Relaxed structures: P63/mmc Ti2AlC(0001) on Pm-3n V3Si(111)

13 cells of Ti2AlC(0001) on 3 of V3Si(111), with [52-70] along [1-21]; the film is strained by +4.0% and +4.0% in the plane and −2.0% along its normal. The learned potential PET-MAD placed the film on the substrate, for up to three pairs of terminations. DFT then relaxed up to 6 Å on each side of the interface, with the rest of the substrate held and the rest of the film rigid, and the same atoms of each slab alone.

The interface (26 Al, 26 C, 27 Si, 52 Ti and 81 V atoms), relaxed in r2SCAN+rVV10:
212
Lattice="0 11.4476 0 -9.9139 -5.7238 0 0 0 38.4" pbc="T T F"
Si -6.615 -0.003 7.163
Si -0.006 -0.003 7.163
Si -3.311 5.721 7.163
V -8.255 -3.694 7.736
V -5.683 -2.454 7.734
V -9.207 0.425 7.737
V -2.598 0.425 7.737
V -4.951 2.029 7.736
V -8.988 3.269 7.734
V -2.378 3.269 7.734
V -5.903 6.149 7.737
V -1.646 7.753 7.736
Si -3.308 -1.907 8.489
Si -6.612 3.816 8.489
Si -0.003 3.816 8.489
V -7.38 -1.501 8.975
V -4.928 0.085 8.973
V -7.528 1.418 8.972
V -0.919 1.418 8.972
V -4.075 4.222 8.975
V -8.232 5.809 8.973
V -1.623 5.809 8.973
V -4.223 7.141 8.972
V -0.77 9.946 8.975
Si -6.613 -3.815 9.7
Si -3.308 1.909 9.7
Si -0.004 7.633 9.7
V -9.079 -3.376 10.354
V -4.998 -1.9 10.357
V -9.064 -0.446 10.355
V -2.454 -0.446 10.355
V -5.774 2.348 10.354
V -8.303 3.824 10.357
V -1.693 3.824 10.357
V -5.759 5.278 10.355
V -2.47 8.072 10.354
Si -6.612 0 10.998
Si -0.003 0 10.998
Si -3.307 5.724 10.998
V -7.437 -2.374 11.691
V -4.139 0.471 11.691
V -8.254 1.905 11.689
V -1.645 1.905 11.689
V -4.132 3.35 11.691
V -7.443 6.195 11.691
V -0.834 6.195 11.691
V -4.949 7.629 11.689
V -0.828 9.074 11.691
Si -3.305 -1.908 12.343
Si -6.609 3.816 12.343
Si 0 3.816 12.343
V -9.088 -4.293 13.018
V -5.783 -1.431 13.018
V -8.262 0 13.018
V -1.652 0 13.018
V -5.783 1.431 13.018
V -9.088 4.293 13.018
V -2.479 4.293 13.018
V -4.957 5.724 13.018
V -2.479 7.155 13.018
Si -6.609 -3.815 13.672
Si -3.306 1.908 13.723
Si 0.001 7.631 13.705
V -8.22 -1.89 14.342
V -7.473 5.273 14.339
V -4.135 8.06 14.341
V -4.158 -0.433 14.369
V -0.852 2.338 14.372
V -7.454 2.371 14.363
V -4.907 3.819 14.37
V -0.827 5.267 14.361
V -1.63 9.529 14.361
Si -0.059 -0.029 15.033
Si -6.607 0.063 15.036
Si -3.249 5.686 15.035
V -8.319 -3.877 15.617
V -5.804 -2.302 15.618
V -5.698 6.182 15.616
V -9.065 0.507 15.729
V -9.128 3.341 15.721
V -1.632 7.598 15.723
V -2.483 0.494 15.797
V -4.939 1.906 15.796
V -2.496 3.321 15.797
Si -9.899 -1.929 16.219
Si -3.329 -1.906 16.219
Si -6.598 3.843 16.219
V -7.477 -1.364 17.045
V -8.306 5.654 17.041
V -4.045 7.149 17.044
V -5.058 -0.036 17.214
V -0.744 1.35 17.229
V -7.369 1.499 17.213
V -4.105 4.404 17.227
V -1.633 5.629 17.213
V -0.916 10.04 17.199
Si -6.607 -3.814 17.34
Si -9.912 1.913 17.807
Si -3.308 1.899 17.916
V -8.787 -3.248 18.128
V -5.015 -2.219 18.129
V -9.152 -0.495 18.149
V -8.214 3.784 18.142
V -6.029 5.462 18.136
V -2.47 8.167 18.142
V -5.701 2.826 18.232
V -1.315 3.518 18.232
V -2.901 -0.642 18.254
Ti -6.614 -3.809 20.127
Ti -7.29 -0.811 20.139
Ti -8.113 2.26 20.132
Ti -8.874 5.554 20.137
Ti -0.61 5.897 20.132
Ti -3.682 6.717 20.139
Ti -1.207 9.025 20.133
Ti -1.962 0.76 20.201
Ti -4.988 1.327 20.201
Ti -2.983 3.658 20.197
Ti -9.687 -2.879 20.33
Ti -4.283 -1.615 20.336
Ti -5.882 4.513 20.331
C -8.649 0.543 21.248
C -9.368 3.698 21.247
C -1.828 7.221 21.246
C -2.481 -1.129 21.31
C -6.36 2.716 21.319
C -1.09 4.152 21.321
C -7.861 -2.475 21.352
C -5.594 -0.317 21.372
C -0.235 1.053 21.369
C -3.311 1.915 21.372
C -4.102 5.003 21.369
C -7.148 5.891 21.352
C -4.837 8.047 21.355
Ti -9.164 -1.126 22.43
Ti -6.882 1.005 22.414
Ti -7.665 4.088 22.428
Ti -2.312 5.459 22.414
Ti -0.005 7.636 22.357
Ti -3.016 8.499 22.429
Ti -0.737 10.723 22.41
Ti -8.368 -4.241 22.464
Ti -6.111 -2.077 22.466
Ti -3.772 0.154 22.471
Ti -1.556 2.392 22.472
Ti -4.604 3.195 22.472
Ti -5.367 6.332 22.463
Al -6.618 -3.808 24.676
Al -9.668 -2.927 24.676
Al -4.33 -1.606 24.676
Al -7.38 -0.726 24.676
Al -2.042 0.595 24.676
Al -5.092 1.476 24.676
Al -8.143 2.356 24.676
Al -2.805 3.677 24.676
Al -5.855 4.558 24.676
Al -8.905 5.438 24.676
Al -0.517 5.879 24.676
Al -3.567 6.759 24.676
Al -1.279 8.961 24.676
Ti -8.397 -4.248 26.885
Ti -6.109 -2.047 26.885
Ti -9.16 -1.166 26.885
Ti -3.822 0.155 26.885
Ti -6.872 1.035 26.885
Ti -1.534 2.356 26.885
Ti -4.584 3.237 26.885
Ti -7.635 4.118 26.885
Ti -2.296 5.438 26.885
Ti -5.347 6.319 26.885
Ti -0.009 7.64 26.885
Ti -3.059 8.52 26.885
Ti -0.771 10.722 26.885
C -7.889 -2.485 28.006
C -2.551 -1.164 28.006
C -5.601 -0.284 28.006
C -8.652 0.597 28.006
C -0.263 1.037 28.006
C -3.313 1.918 28.006
C -6.364 2.798 28.006
C -9.414 3.679 28.006
C -1.026 4.119 28.006
C -4.076 5 28.006
C -7.126 5.88 28.006
C -1.788 7.201 28.006
C -4.838 8.082 28.006
Ti -6.618 -3.806 29.135
Ti -9.668 -2.925 29.135
Ti -4.33 -1.604 29.135
Ti -7.38 -0.724 29.135
Ti -2.042 0.597 29.135
Ti -5.092 1.478 29.135
Ti -8.143 2.358 29.135
Ti -2.805 3.679 29.135
Ti -5.855 4.56 29.135
Ti -8.905 5.44 29.135
Ti -0.517 5.881 29.135
Ti -3.567 6.761 29.135
Ti -1.279 8.963 29.135
Al -8.396 -4.238 31.319
Al -6.108 -2.037 31.319
Al -9.158 -1.156 31.319
Al -3.82 0.165 31.319
Al -6.871 1.046 31.319
Al -1.532 2.366 31.319
Al -4.583 3.247 31.319
Al -7.633 4.128 31.319
Al -2.295 5.448 31.319
Al -5.345 6.329 31.319
Al -0.007 7.65 31.319
Al -3.058 8.53 31.319
Al -0.77 10.732 31.319

The strained slab of P63/mmc Ti2AlC(0001) alone (26 Al, 26 C and 52 Ti atoms), relaxed in r2SCAN+rVV10:
104
Lattice="0 11.4476 0 -9.9139 -5.7238 0 0 0 25.6" pbc="T T F"
Ti -6.611 -3.808 7.259
Ti -9.661 -2.928 7.259
Ti -4.325 -1.606 7.259
Ti -7.373 -0.728 7.259
Ti -2.037 0.593 7.259
Ti -5.085 1.475 7.259
Ti -8.136 2.356 7.259
Ti -2.8 3.677 7.259
Ti -5.849 4.556 7.259
Ti -8.898 5.436 7.259
Ti -0.511 5.877 7.258
Ti -3.561 6.756 7.259
Ti -1.272 8.96 7.26
C -7.882 -2.491 8.286
C -2.544 -1.17 8.285
C -5.594 -0.289 8.286
C -8.644 0.591 8.284
C -0.256 1.031 8.284
C -3.306 1.912 8.285
C -6.357 2.792 8.286
C -9.407 3.673 8.286
C -1.019 4.113 8.284
C -4.069 4.994 8.286
C -7.119 5.875 8.285
C -1.781 7.196 8.285
C -4.831 8.076 8.285
Ti -8.39 -4.25 9.455
Ti -6.103 -2.049 9.455
Ti -9.153 -1.168 9.454
Ti -3.815 0.153 9.455
Ti -6.865 1.033 9.455
Ti -1.527 2.354 9.454
Ti -4.578 3.235 9.455
Ti -7.628 4.115 9.455
Ti -2.289 5.436 9.455
Ti -5.34 6.317 9.455
Ti -0.001 7.638 9.455
Ti -3.052 8.518 9.454
Ti -0.764 10.72 9.455
Al -6.615 -3.81 11.673
Al -9.665 -2.93 11.673
Al -4.327 -1.609 11.673
Al -7.377 -0.728 11.673
Al -2.039 0.592 11.673
Al -5.09 1.473 11.673
Al -8.14 2.354 11.673
Al -2.802 3.675 11.673
Al -5.852 4.555 11.673
Al -8.903 5.436 11.673
Al -0.514 5.876 11.673
Al -3.564 6.757 11.673
Al -1.276 8.958 11.673
Ti -8.394 -4.251 13.882
Ti -6.106 -2.049 13.882
Ti -9.157 -1.169 13.882
Ti -3.819 0.152 13.882
Ti -6.869 1.033 13.882
Ti -1.531 2.354 13.882
Ti -4.581 3.234 13.882
Ti -7.632 4.115 13.882
Ti -2.294 5.436 13.882
Ti -5.344 6.316 13.882
Ti -0.006 7.637 13.882
Ti -3.056 8.518 13.882
Ti -0.768 10.719 13.882
C -7.886 -2.488 15.003
C -2.548 -1.167 15.003
C -5.598 -0.286 15.003
C -8.649 0.594 15.003
C -0.26 1.035 15.003
C -3.31 1.915 15.003
C -6.361 2.796 15.003
C -9.411 3.676 15.003
C -1.023 4.117 15.003
C -4.073 4.997 15.003
C -7.123 5.878 15.003
C -1.785 7.199 15.003
C -4.836 8.079 15.003
Ti -6.615 -3.808 16.132
Ti -9.665 -2.928 16.132
Ti -4.327 -1.607 16.132
Ti -7.377 -0.726 16.132
Ti -2.039 0.595 16.132
Ti -5.09 1.475 16.132
Ti -8.14 2.356 16.132
Ti -2.802 3.677 16.132
Ti -5.852 4.557 16.132
Ti -8.902 5.438 16.132
Ti -0.514 5.878 16.132
Ti -3.564 6.759 16.132
Ti -1.276 8.96 16.132
Al -8.393 -4.241 18.316
Al -6.105 -2.039 18.316
Al -9.155 -1.159 18.316
Al -3.817 0.162 18.316
Al -6.868 1.043 18.316
Al -1.53 2.364 18.316
Al -4.58 3.244 18.316
Al -7.63 4.125 18.316
Al -2.292 5.446 18.316
Al -5.343 6.326 18.316
Al -0.004 7.647 18.316
Al -3.055 8.528 18.316
Al -0.767 10.729 18.316

The interface (26 Al, 26 C, 27 Si, 52 Ti and 81 V atoms), relaxed in r2SCAN+rVV10:
212
Lattice="0 11.4476 0 -9.9139 -5.7238 0 0 0 38.4" pbc="T T F"
Si -6.615 -0.003 7.383
Si -0.006 -0.003 7.383
Si -3.311 5.721 7.383
V -8.255 -3.694 7.955
V -5.683 -2.454 7.954
V -9.207 0.425 7.957
V -2.598 0.425 7.957
V -4.951 2.029 7.955
V -8.988 3.269 7.954
V -2.378 3.269 7.954
V -5.903 6.149 7.957
V -1.646 7.753 7.955
Si -3.308 -1.907 8.708
Si -6.612 3.816 8.708
Si -0.003 3.816 8.708
V -7.38 -1.501 9.194
V -4.928 0.085 9.192
V -7.528 1.418 9.192
V -0.919 1.418 9.192
V -4.075 4.222 9.194
V -8.232 5.809 9.192
V -1.623 5.809 9.192
V -4.223 7.141 9.192
V -0.77 9.946 9.194
Si -6.613 -3.815 9.919
Si -3.308 1.909 9.919
Si -0.004 7.633 9.919
V -9.079 -3.376 10.573
V -4.998 -1.9 10.576
V -9.064 -0.446 10.574
V -2.454 -0.446 10.574
V -5.774 2.348 10.573
V -8.303 3.824 10.576
V -1.693 3.824 10.576
V -5.759 5.278 10.574
V -2.47 8.072 10.573
Si -6.612 0 11.217
Si -0.003 0 11.217
Si -3.307 5.724 11.217
V -7.437 -2.374 11.91
V -4.139 0.471 11.91
V -8.254 1.905 11.909
V -1.645 1.905 11.909
V -4.132 3.35 11.91
V -7.443 6.195 11.91
V -0.834 6.195 11.91
V -4.949 7.629 11.909
V -0.828 9.074 11.91
Si -3.305 -1.908 12.563
Si -6.609 3.816 12.563
Si 0 3.816 12.563
V -9.088 -4.293 13.237
V -5.783 -1.431 13.237
V -8.262 0 13.237
V -1.652 0 13.237
V -5.783 1.431 13.237
V -9.088 4.293 13.237
V -2.479 4.293 13.237
V -4.957 5.724 13.237
V -2.479 7.155 13.237
Si -3.303 1.908 13.907
Si 0 7.631 13.923
Si -6.609 -3.816 13.96
V -8.236 -1.911 14.623
V -4.164 -0.479 14.582
V -7.438 2.35 14.594
V -0.806 2.351 14.583
V -4.938 3.843 14.581
V -7.442 5.268 14.622
V -0.85 5.263 14.595
V -4.146 8.086 14.624
V -1.625 9.553 14.595
Si -9.883 -5.706 15.263
Si -6.606 -0.036 15.262
Si -3.335 5.739 15.261
V -2.447 0.418 15.847
V -5.019 1.909 15.848
V -9.034 0.419 15.883
V -9.061 3.413 15.887
V -2.443 3.397 15.85
V -1.724 7.613 15.885
V -8.261 -3.842 16.006
V -5.804 -2.367 16.005
V -5.76 6.208 16.005
Si -9.846 -1.934 16.577
Si -6.616 3.882 16.576
Si -3.361 9.497 16.573
V -7.418 1.488 17.227
V -1.605 5.681 17.226
V -0.886 9.994 17.225
V -7.487 -1.401 17.435
V -4.982 -0.017 17.377
V -0.793 1.414 17.376
V -4.13 4.321 17.371
V -8.264 5.657 17.429
V -4.073 7.184 17.432
Si -9.911 1.907 17.617
Si -3.304 1.908 17.657
Si -6.605 7.631 17.93
V -2.584 -0.332 18.273
V -5.603 2.405 18.282
V -1.719 3.646 18.278
V -9.299 -0.322 18.609
V -8.276 3.545 18.603
V -2.244 8.214 18.596
V -9.13 -3.303 18.722
V -4.893 -1.886 18.727
V -5.786 5.187 18.721
Al -6.878 0.368 19.572
Al -2.847 5.775 19.566
Al -0.173 11.025 19.566
Al -7.273 -2.148 20.043
Al -4.35 0.622 20.015
Al -1.659 1.639 20.018
Al -3.886 3.46 20.016
Al -7.712 6.217 20.042
Al -4.828 7.376 20.042
Al -0.007 7.645 20.11
Al -2.701 -1.535 20.357
Al -6.567 3.146 20.365
Al -0.608 4.129 20.359
Ti -9.664 -4.655 22.189
Ti -5.808 -0.739 22.191
Ti -8.112 1.489 22.184
Ti -4.344 5.408 22.189
Ti -1.265 6.291 22.185
Ti -0.525 9.407 22.193
Ti -6.606 -3.81 22.266
Ti -8.851 -1.588 22.286
Ti -2.767 0.214 22.273
Ti -5.036 2.299 22.274
Ti -2.099 3.221 22.273
Ti -7.406 4.582 22.292
Ti -3.558 8.473 22.285
C -0.998 -0.272 23.343
C -9.396 0.163 23.327
C -6.345 1.013 23.342
C -8.651 3.234 23.329
C -2.558 5 23.341
C -1.769 8.067 23.328
C -7.088 -2.046 23.373
C -4.059 -1.174 23.359
C -3.299 1.913 23.429
C -0.247 2.8 23.36
C -5.594 4.114 23.362
C -7.891 6.339 23.374
C -4.836 7.174 23.371
Ti -9.909 1.913 24.429
Ti -3.041 6.742 24.45
Ti -8.386 -3.367 24.468
Ti -5.33 -2.488 24.468
Ti -7.61 -0.276 24.451
Ti -4.578 0.564 24.486
Ti -1.491 1.481 24.487
Ti -6.864 2.784 24.455
Ti -3.828 3.696 24.488
Ti -0.764 4.565 24.454
Ti -9.161 5.002 24.452
Ti -6.094 5.874 24.468
Ti -2.272 9.84 24.455
Al -9.654 -4.689 26.714
Al -6.603 -3.808 26.714
Al -8.891 -1.607 26.714
Al -5.841 -0.726 26.714
Al -2.79 0.154 26.714
Al -8.129 1.475 26.714
Al -5.078 2.356 26.714
Al -2.028 3.236 26.714
Al -7.366 4.557 26.714
Al -4.316 5.438 26.714
Al -1.265 6.318 26.714
Al -3.553 8.52 26.714
Al -0.502 9.4 26.714
Ti -8.382 -3.37 28.923
Ti -5.331 -2.489 28.923
Ti -7.619 -0.288 28.923
Ti -4.569 0.593 28.923
Ti -1.518 1.474 28.923
Ti -9.907 1.914 28.923
Ti -6.857 2.794 28.923
Ti -3.806 3.675 28.923
Ti -0.756 4.556 28.923
Ti -9.144 4.996 28.923
Ti -6.094 5.876 28.923
Ti -3.043 6.757 28.923
Ti -2.281 9.839 28.923
C -7.111 -2.049 30.069
C -4.061 -1.168 30.069
C -1.01 -0.287 30.069
C -9.399 0.153 30.069
C -6.348 1.034 30.069
C -3.298 1.914 30.069
C -0.248 2.795 30.069
C -8.636 3.235 30.069
C -5.586 4.116 30.069
C -2.535 4.996 30.069
C -7.874 6.317 30.069
C -4.823 7.198 30.069
C -1.773 8.078 30.069
Ti -9.654 -4.689 31.102
Ti -6.604 -3.809 31.102
Ti -8.892 -1.607 31.102
Ti -5.841 -0.727 31.102
Ti -2.791 0.154 31.102
Ti -8.129 1.475 31.102
Ti -5.078 2.355 31.102
Ti -2.028 3.236 31.102
Ti -7.366 4.557 31.102
Ti -4.316 5.438 31.102
Ti -1.265 6.318 31.102
Ti -3.553 8.52 31.102
Ti -0.503 9.4 31.102

The strained slab of P63/mmc Ti2AlC(0001) alone (26 Al, 26 C and 52 Ti atoms), relaxed in r2SCAN+rVV10:
104
Lattice="0 11.4476 0 -9.9139 -5.7238 0 0 0 25.6" pbc="T T F"
Al -8.384 -3.361 7.261
Al -5.334 -2.481 7.261
Al -7.622 -0.279 7.261
Al -4.572 0.602 7.261
Al -1.521 1.482 7.261
Al -9.91 1.922 7.261
Al -6.859 2.803 7.261
Al -3.809 3.684 7.261
Al -0.758 4.565 7.261
Al -9.147 5.005 7.261
Al -6.097 5.885 7.261
Al -3.046 6.766 7.261
Al -2.283 9.848 7.261
Ti -9.658 -4.684 9.434
Ti -6.607 -3.803 9.434
Ti -8.895 -1.602 9.434
Ti -5.845 -0.721 9.434
Ti -2.794 0.159 9.434
Ti -8.132 1.48 9.434
Ti -5.082 2.361 9.434
Ti -2.032 3.241 9.434
Ti -7.37 4.562 9.434
Ti -4.319 5.443 9.434
Ti -1.269 6.323 9.434
Ti -3.557 8.525 9.434
Ti -0.506 9.405 9.434
C -7.115 -2.042 10.573
C -4.065 -1.161 10.573
C -1.015 -0.28 10.573
C -9.403 0.16 10.573
C -6.353 1.04 10.573
C -3.302 1.921 10.573
C -0.252 2.802 10.573
C -8.641 3.242 10.573
C -5.59 4.122 10.573
C -2.54 5.003 10.573
C -7.878 6.324 10.573
C -4.828 7.205 10.573
C -1.777 8.085 10.573
Ti -8.386 -3.362 11.673
Ti -5.335 -2.482 11.673
Ti -7.623 -0.28 11.673
Ti -4.572 0.6 11.673
Ti -1.522 1.481 11.673
Ti -9.911 1.921 11.673
Ti -6.86 2.802 11.673
Ti -3.81 3.683 11.673
Ti -0.759 4.563 11.673
Ti -9.148 5.003 11.673
Ti -6.098 5.884 11.673
Ti -3.047 6.765 11.673
Ti -2.285 9.847 11.673
Al -9.655 -4.681 13.928
Al -6.605 -3.8 13.928
Al -8.892 -1.599 13.928
Al -5.842 -0.718 13.928
Al -2.792 0.162 13.928
Al -8.13 1.483 13.928
Al -5.079 2.364 13.928
Al -2.029 3.245 13.928
Al -7.367 4.565 13.928
Al -4.317 5.446 13.928
Al -1.266 6.327 13.928
Al -3.554 8.528 13.928
Al -0.504 9.409 13.928
Ti -8.383 -3.361 16.138
Ti -5.333 -2.481 16.138
Ti -7.62 -0.279 16.138
Ti -4.57 0.601 16.138
Ti -1.52 1.482 16.138
Ti -9.908 1.922 16.138
Ti -6.858 2.803 16.138
Ti -3.807 3.683 16.138
Ti -0.757 4.564 16.138
Ti -9.146 5.004 16.138
Ti -6.095 5.885 16.138
Ti -3.045 6.765 16.138
Ti -2.282 9.847 16.138
C -7.112 -2.04 17.284
C -4.062 -1.16 17.284
C -1.012 -0.279 17.284
C -9.4 0.161 17.284
C -6.35 1.042 17.284
C -3.299 1.922 17.284
C -0.249 2.803 17.284
C -8.638 3.243 17.284
C -5.587 4.124 17.284
C -2.537 5.004 17.284
C -7.875 6.325 17.284
C -4.824 7.206 17.284
C -1.774 8.086 17.284
Ti -9.655 -4.681 18.316
Ti -6.605 -3.8 18.316
Ti -8.893 -1.599 18.316
Ti -5.842 -0.718 18.316
Ti -2.792 0.162 18.316
Ti -8.13 1.483 18.316
Ti -5.08 2.364 18.316
Ti -2.029 3.244 18.316
Ti -7.367 4.565 18.316
Ti -4.317 5.446 18.316
Ti -1.267 6.326 18.316
Ti -3.554 8.528 18.316
Ti -0.504 9.408 18.316

The interface (26 Al, 26 C, 27 Si, 52 Ti and 81 V atoms), relaxed in r2SCAN+rVV10:
212
Lattice="0 11.4476 0 -9.9139 -5.7238 0 0 0 38.4" pbc="T T F"
V -8.152 -3.683 7.281
V -5.724 -2.561 7.28
V -9.281 0.502 7.278
V -2.671 0.502 7.278
V -4.848 2.041 7.281
V -9.028 3.163 7.28
V -2.419 3.163 7.28
V -5.976 6.226 7.278
V -1.543 7.765 7.281
Si -3.309 -1.91 7.884
Si -6.614 3.814 7.884
Si -0.004 3.814 7.884
V -7.364 -1.504 8.443
V -4.936 0.099 8.443
V -7.537 1.404 8.444
V -0.928 1.404 8.444
V -4.059 4.22 8.443
V -8.241 5.822 8.443
V -1.632 5.822 8.443
V -4.232 7.128 8.444
V -0.754 9.943 8.443
Si -6.613 -3.817 9.27
Si -3.308 1.906 9.27
Si -0.004 7.63 9.27
V -9.107 -3.382 9.798
V -4.989 -1.872 9.799
V -9.043 -0.471 9.796
V -2.434 -0.471 9.796
V -5.802 2.342 9.798
V -8.294 3.852 9.799
V -1.685 3.852 9.799
V -5.739 5.253 9.796
V -2.498 8.066 9.798
Si -6.612 0 10.483
Si -0.003 0 10.483
Si -3.308 5.724 10.483
V -7.444 -2.367 11.182
V -4.143 0.461 11.183
V -8.244 1.906 11.181
V -1.635 1.906 11.181
V -4.139 3.357 11.182
V -7.447 6.184 11.183
V -0.838 6.185 11.183
V -4.939 7.629 11.181
V -0.834 9.081 11.182
Si -3.306 -1.908 11.809
Si -6.611 3.815 11.809
Si -0.002 3.815 11.809
V -9.088 -4.293 12.488
V -5.783 -1.431 12.488
V -8.262 0 12.488
V -1.652 0 12.488
V -5.783 1.431 12.488
V -9.088 4.293 12.488
V -2.479 4.293 12.488
V -4.957 5.724 12.488
V -2.479 7.155 12.488
Si -6.609 -3.814 13.165
Si -3.304 1.909 13.166
Si 0 7.633 13.182
V -8.255 -1.918 13.848
V -4.159 -0.446 13.846
V -0.835 2.347 13.846
V -4.914 3.83 13.846
V -7.451 2.362 13.859
V -7.427 5.259 13.85
V -0.84 5.277 13.855
V -4.142 8.109 13.854
V -1.621 9.541 13.857
Si -6.638 -0.007 14.512
Si -9.89 5.705 14.514
Si -3.296 5.753 14.513
V -8.282 -3.825 15.166
V -5.781 -2.353 15.167
V -9.104 0.454 15.213
V -2.428 0.472 15.155
V -4.983 1.871 15.153
V -9.053 3.336 15.214
V -2.495 3.386 15.153
V -5.756 6.184 15.168
V -1.661 7.664 15.21
Si -3.304 -1.83 15.782
Si -6.542 3.779 15.781
Si -0.064 3.781 15.782
V -7.58 -1.531 16.435
V -8.104 5.645 16.435
V -4.137 7.332 16.431
V -5.023 -0.053 16.603
V -0.744 1.403 16.608
V -7.424 1.458 16.559
V -4.144 4.379 16.602
V -1.631 5.71 16.556
V -0.851 10.011 16.556
Si -3.3 1.911 17.008
Si -6.607 7.631 17.185
Si -9.91 1.909 17.299
V -9.075 -3.317 17.801
V -4.945 -1.927 17.8
V -9.443 -0.597 17.821
V -2.72 -0.361 17.787
V -5.565 2.523 17.78
V -7.974 3.573 17.819
V -1.638 3.571 17.783
V -5.803 5.246 17.8
V -2.401 8.482 17.82
Si -6.949 -0.206 18.297
Si -9.562 5.526 18.297
Si -3.304 6.13 18.297
Ti -7.832 -2.344 19.988
Ti -7.255 5.827 19.986
Ti -4.704 7.966 19.988
Ti -8.576 0.672 20.135
Ti -3.288 1.91 20.084
Ti -9.493 3.677 20.138
Ti -1.722 7.104 20.133
Ti -2.522 -1.218 20.189
Ti -5.437 -0.263 20.181
Ti -0.337 1.135 20.188
Ti -6.387 2.814 20.188
Ti -0.966 4.137 20.191
Ti -4.1 4.851 20.182
C -8.393 -4.205 21.173
C -6.036 -2.064 21.174
C -5.358 6.272 21.174
C -9.084 -1.13 21.252
C -3.749 0.157 21.302
C -6.823 1.035 21.306
C -9.901 1.909 21.256
C -1.545 2.388 21.306
C -4.578 3.18 21.3
C -7.678 4.135 21.253
C -2.283 5.405 21.307
C -3.028 8.445 21.25
C -0.768 10.736 21.311
Ti -6.594 7.633 22.236
Ti -9.603 -2.901 22.36
Ti -4.299 -1.67 22.359
Ti -7.32 -0.741 22.35
Ti -2.021 0.602 22.405
Ti -5.059 1.463 22.402
Ti -8.137 2.366 22.384
Ti -2.794 3.662 22.405
Ti -5.884 4.572 22.36
Ti -8.895 5.468 22.354
Ti -0.473 5.877 22.383
Ti -3.572 6.723 22.35
Ti -1.266 8.931 22.383
Al -7.869 -2.491 24.609
Al -2.531 -1.17 24.609
Al -5.582 -0.29 24.609
Al -8.632 0.591 24.609
Al -0.243 1.031 24.609
Al -3.294 1.912 24.609
Al -6.344 2.792 24.609
Al -9.395 3.673 24.609
Al -1.006 4.113 24.609
Al -4.056 4.994 24.609
Al -7.107 5.874 24.609
Al -1.768 7.195 24.609
Al -4.819 8.076 24.609
Ti -9.649 -2.932 26.818
Ti -4.311 -1.611 26.818
Ti -7.361 -0.73 26.818
Ti -2.023 0.591 26.818
Ti -5.073 1.471 26.818
Ti -8.124 2.352 26.818
Ti -2.785 3.673 26.818
Ti -5.836 4.553 26.818
Ti -8.886 5.434 26.818
Ti -0.498 5.874 26.818
Ti -3.548 6.755 26.818
Ti -6.598 7.635 26.818
Ti -1.26 8.956 26.818
C -8.378 -4.251 27.94
C -6.09 -2.049 27.94
C -9.141 -1.169 27.94
C -3.802 0.152 27.94
C -6.853 1.033 27.94
C -9.903 1.913 27.94
C -1.514 2.353 27.94
C -4.565 3.234 27.94
C -7.615 4.115 27.94
C -2.277 5.436 27.94
C -5.328 6.316 27.94
C -3.04 8.518 27.94
C -0.752 10.719 27.94
Ti -7.869 -2.489 29.069
Ti -2.531 -1.168 29.069
Ti -5.581 -0.288 29.069
Ti -8.632 0.593 29.069
Ti -0.243 1.033 29.069
Ti -3.294 1.914 29.069
Ti -6.344 2.794 29.069
Ti -9.395 3.675 29.069
Ti -1.006 4.115 29.069
Ti -4.056 4.996 29.069
Ti -7.107 5.876 29.069
Ti -1.768 7.197 29.069
Ti -4.819 8.078 29.069
Al -6.597 -3.802 31.252
Al -9.648 -2.922 31.252
Al -4.309 -1.601 31.252
Al -7.36 -0.72 31.252
Al -2.021 0.601 31.252
Al -5.072 1.481 31.252
Al -8.122 2.362 31.252
Al -2.784 3.683 31.252
Al -5.834 4.563 31.252
Al -8.885 5.444 31.252
Al -0.496 5.884 31.252
Al -3.547 6.765 31.252
Al -1.259 8.966 31.252
